Relaxed structures: P42/mnm MnF2(100) on C2/c BiVO4(11-1)

4 cells of MnF2(100) on 2 of BiVO4(11-1), with [001] along [1-10]; the film is strained by +4.5% and −2.6% in the plane and −1.0% along its normal. The learned potential PET-MAD placed the film on the substrate, for up to three pairs of terminations. DFT then relaxed up to 6 Å on each side of the interface, with the rest of the substrate held and the rest of the film rigid, and the same atoms of each slab alone.

The interface (16 Bi, 64 F, 32 Mn, 64 O and 16 V atoms), relaxed in r2SCAN+rVV10:
192
Lattice="2.558 6.3216 0 -7.6774 6.3216 0 0 0 51.2" pbc="T T F"
O -4.268 4.453 6.85
O 0.85 4.453 6.85
Bi -2.593 6.333 7.071
Bi 2.524 6.333 7.071
O -0.629 2.168 7.253
O -3.189 8.49 7.253
O -5.845 7.436 7.708
O -0.727 7.436 7.708
V -0.108 3.641 7.919
V -2.668 9.962 7.919
O -1.535 4.681 8.206
O -4.095 11.002 8.206
O -3.68 6.241 8.921
O 1.437 6.241 8.921
V -5.091 7.29 9.207
V 0.026 7.29 9.207
O 0.704 3.413 9.463
O -1.855 9.735 9.463
O -1.863 2.368 9.977
O -4.423 8.69 9.977
O -6.276 6.695 10.239
O -1.158 6.695 10.239
Bi -2.598 4.568 10.31
Bi -5.158 10.89 10.31
Bi -0.018 2.014 11.542
Bi -2.578 8.335 11.542
O -3.87 6.221 11.68
O 1.248 6.221 11.68
O -0.72 4.277 11.893
O -3.28 10.598 11.893
O -3.279 3.327 12.313
O -5.839 9.648 12.313
V -5.115 5.631 12.691
V 0.003 5.631 12.691
O -6.386 6.762 12.971
O -1.268 6.762 12.971
O -1.285 1.874 13.572
O -3.845 8.196 13.572
V -2.556 3.005 13.852
V -5.116 9.327 13.852
O -4.392 5.309 14.23
O 0.726 5.309 14.23
O -1.833 4.359 14.65
O -4.393 10.681 14.65
O -6.387 8.772 14.876
O -1.269 8.772 14.876
Bi 0.003 0.347 15.027
Bi -2.557 6.668 15.027
Bi 0.002 4.034 16.191
Bi -2.558 10.355 16.191
O -1.286 1.93 16.341
O -3.845 8.252 16.341
O -5.84 6.343 16.568
O -0.722 6.343 16.568
O -3.281 5.393 16.987
O 1.837 5.393 16.987
V -5.116 7.697 17.366
V 0.001 7.697 17.366
O -6.387 8.828 17.645
O -1.27 8.828 17.645
O -1.287 3.94 18.247
O -3.846 10.261 18.247
V -2.558 5.071 18.526
V -5.117 11.393 18.526
O -4.393 7.375 18.904
O 0.724 7.375 18.904
O -6.997 6.439 19.3
O -1.882 6.444 19.29
O -3.845 4.488 19.529
O 1.295 4.484 19.544
Bi -2.514 8.779 19.641
Bi 0.044 2.459 19.656
O -1.38 4.142 20.891
Bi -5.072 6.118 20.939
Bi 0.079 6.165 20.944
O -3.928 10.434 20.935
O -5.807 8.412 21.205
O -0.678 8.39 21.185
O -0.686 1.055 21.92
V -2.572 3.497 21.925
O -3.271 7.25 22.011
V -5.139 9.815 21.966
O -3.989 4.468 22.291
O 1.185 4.56 22.37
O -6.165 6.074 23.012
O -0.96 6.106 23.018
V 0.175 0.859 23.403
O -1.738 3.278 23.358
O -4.321 9.491 23.388
V -2.432 6.988 23.474
O 0.816 2.292 24.152
Bi -5.203 4.454 24.255
Bi -0.053 4.488 24.263
O -1.977 8.42 24.347
O -3.256 5.961 24.537
O 1.808 6.412 24.577
F -5.618 6.727 25.676
F -4.495 10.537 25.718
F -0.89 6.156 25.801
F -2.09 3.34 25.865
Mn -5.646 8.771 25.963
Mn -1.04 8.222 26.189
Mn -2.685 5.198 26.517
Mn -7.494 6.2 26.522
F -4.415 3.825 26.916
F 0.25 1.955 27.05
F 1.222 5.043 27.152
F -2.901 7.09 27.226
F -4.718 8.989 27.789
F -0.037 7.7 27.874
F -1.524 4.571 28.105
F -6.073 5.948 28.068
Mn -1.027 2.572 28.675
Mn -4.336 7.162 28.745
Mn -3.102 10.314 28.656
Mn 0.171 5.703 28.751
F -4.014 5.225 29.511
F 1.776 6.915 29.543
F 0.454 3.741 29.611
F -2.791 8.493 29.609
F -2.399 2.931 30.229
F -4.361 10.817 30.218
F -1.13 6.135 30.266
F -5.603 7.672 30.262
Mn -2.685 4.867 31.102
Mn -7.164 6.447 31.102
Mn -1.406 8.028 31.102
Mn -5.885 9.608 31.102
F 0.275 2.016 32.041
F -4.203 3.596 32.041
F 1.554 5.177 32.041
F -2.924 6.757 32.041
F -1.324 4.387 32.557
F -5.803 5.967 32.557
F -0.045 7.548 32.557
F -4.524 9.128 32.557
Mn -1.086 2.496 33.496
Mn 0.193 5.657 33.496
Mn -4.285 7.238 33.496
Mn -3.006 10.398 33.496
F 0.432 3.767 34.434
F -4.046 5.347 34.434
F 1.711 6.928 34.434
F -2.767 8.508 34.434
F -2.447 2.977 34.951
F -1.168 6.137 34.951
F -5.646 7.718 34.951
F -4.367 10.879 34.951
Mn -2.685 4.867 35.889
Mn -7.164 6.447 35.889
Mn -1.406 8.028 35.889
Mn -5.885 9.608 35.889
F 0.275 2.016 36.828
F -4.203 3.596 36.828
F 1.554 5.177 36.828
F -2.924 6.757 36.828
F -1.324 4.387 37.344
F -5.803 5.967 37.344
F -0.045 7.548 37.344
F -4.524 9.128 37.344
Mn -1.086 2.496 38.283
Mn 0.193 5.657 38.283
Mn -4.285 7.238 38.283
Mn -3.006 10.398 38.283
F 0.432 3.767 39.221
F -4.046 5.347 39.221
F 1.711 6.928 39.221
F -2.767 8.508 39.221
F -2.447 2.977 39.738
F -1.168 6.137 39.738
F -5.646 7.718 39.738
F -4.367 10.879 39.738
Mn -2.685 4.867 40.677
Mn -7.164 6.447 40.677
Mn -1.406 8.028 40.677
Mn -5.885 9.608 40.677
F 0.275 2.016 41.615
F -4.203 3.596 41.615
F 1.554 5.177 41.615
F -2.924 6.757 41.615
F -1.324 4.387 42.132
F -5.803 5.967 42.132
F -0.045 7.548 42.132
F -4.524 9.128 42.132
Mn -1.086 2.496 43.07
Mn 0.193 5.657 43.07
Mn -4.285 7.238 43.07
Mn -3.006 10.398 43.07
F 0.432 3.767 44.009
F -4.046 5.347 44.009
F 1.711 6.928 44.009
F -2.767 8.508 44.009

The strained slab of P42/mnm MnF2(100) alone (64 F and 32 Mn atoms), relaxed in r2SCAN+rVV10:
96
Lattice="2.558 6.3216 0 -7.6774 6.3216 0 0 0 32" pbc="T T F"
F -2.387 3.018 6.713
F -1.108 6.179 6.714
F -5.586 7.758 6.715
F -4.307 10.919 6.715
Mn -2.396 4.84 7.581
Mn -6.874 6.42 7.582
Mn -1.117 8.002 7.581
Mn -5.596 9.581 7.582
F 0.444 2.003 8.506
F -4.034 3.584 8.506
F 1.724 5.164 8.506
F -2.756 6.745 8.504
F -1.112 4.383 9.104
F -5.59 5.964 9.106
F 0.167 7.544 9.105
F -4.311 9.125 9.105
Mn -0.88 2.47 10.018
Mn 0.399 5.631 10.018
Mn -4.078 7.211 10.018
Mn -2.799 10.372 10.018
F -0.664 0.562 10.947
F 0.615 3.723 10.947
F -3.863 5.303 10.947
F -2.584 8.464 10.947
F -2.265 2.941 11.479
F -0.986 6.101 11.479
F -5.464 7.682 11.478
F -4.185 10.843 11.478
Mn -2.49 4.851 12.409
Mn -6.968 6.431 12.409
Mn -1.211 8.012 12.409
Mn -5.689 9.592 12.409
F 0.471 2 13.348
F -4.008 3.581 13.348
F 1.75 5.161 13.348
F -2.729 6.741 13.348
F -1.129 4.371 13.864
F -5.607 5.951 13.864
F 0.15 7.531 13.864
F -4.328 9.112 13.864
Mn -0.891 2.48 14.803
Mn 0.388 5.641 14.803
Mn -4.09 7.222 14.803
Mn -2.811 10.382 14.803
F -0.652 0.59 15.742
F 0.627 3.751 15.742
F -3.851 5.331 15.742
F -2.572 8.492 15.742
F -2.252 2.961 16.258
F -0.973 6.122 16.258
F -5.451 7.702 16.258
F -4.172 10.863 16.258
Mn -2.49 4.851 17.197
Mn -6.968 6.431 17.197
Mn -1.211 8.012 17.197
Mn -5.689 9.592 17.197
F 0.471 2 18.136
F -4.008 3.581 18.136
F 1.75 5.161 18.136
F -2.729 6.741 18.136
F -1.129 4.371 18.652
F -5.607 5.951 18.652
F 0.15 7.531 18.652
F -4.328 9.112 18.652
Mn -0.891 2.48 19.59
Mn 0.388 5.641 19.59
Mn -4.09 7.222 19.59
Mn -2.811 10.382 19.59
F -0.652 0.59 20.529
F 0.627 3.751 20.529
F -3.851 5.331 20.529
F -2.572 8.492 20.529
F -2.252 2.961 21.046
F -0.973 6.122 21.046
F -5.451 7.702 21.046
F -4.172 10.863 21.046
Mn -2.49 4.851 21.984
Mn -6.968 6.431 21.984
Mn -1.211 8.012 21.984
Mn -5.689 9.592 21.984
F 0.471 2 22.923
F -4.008 3.581 22.923
F 1.75 5.161 22.923
F -2.729 6.741 22.923
F -1.129 4.371 23.439
F -5.607 5.951 23.439
F 0.15 7.531 23.439
F -4.328 9.112 23.439
Mn -0.891 2.48 24.378
Mn 0.388 5.641 24.378
Mn -4.09 7.222 24.378
Mn -2.811 10.382 24.378
F -0.652 0.59 25.316
F 0.627 3.751 25.316
F -3.851 5.331 25.316
F -2.572 8.492 25.316
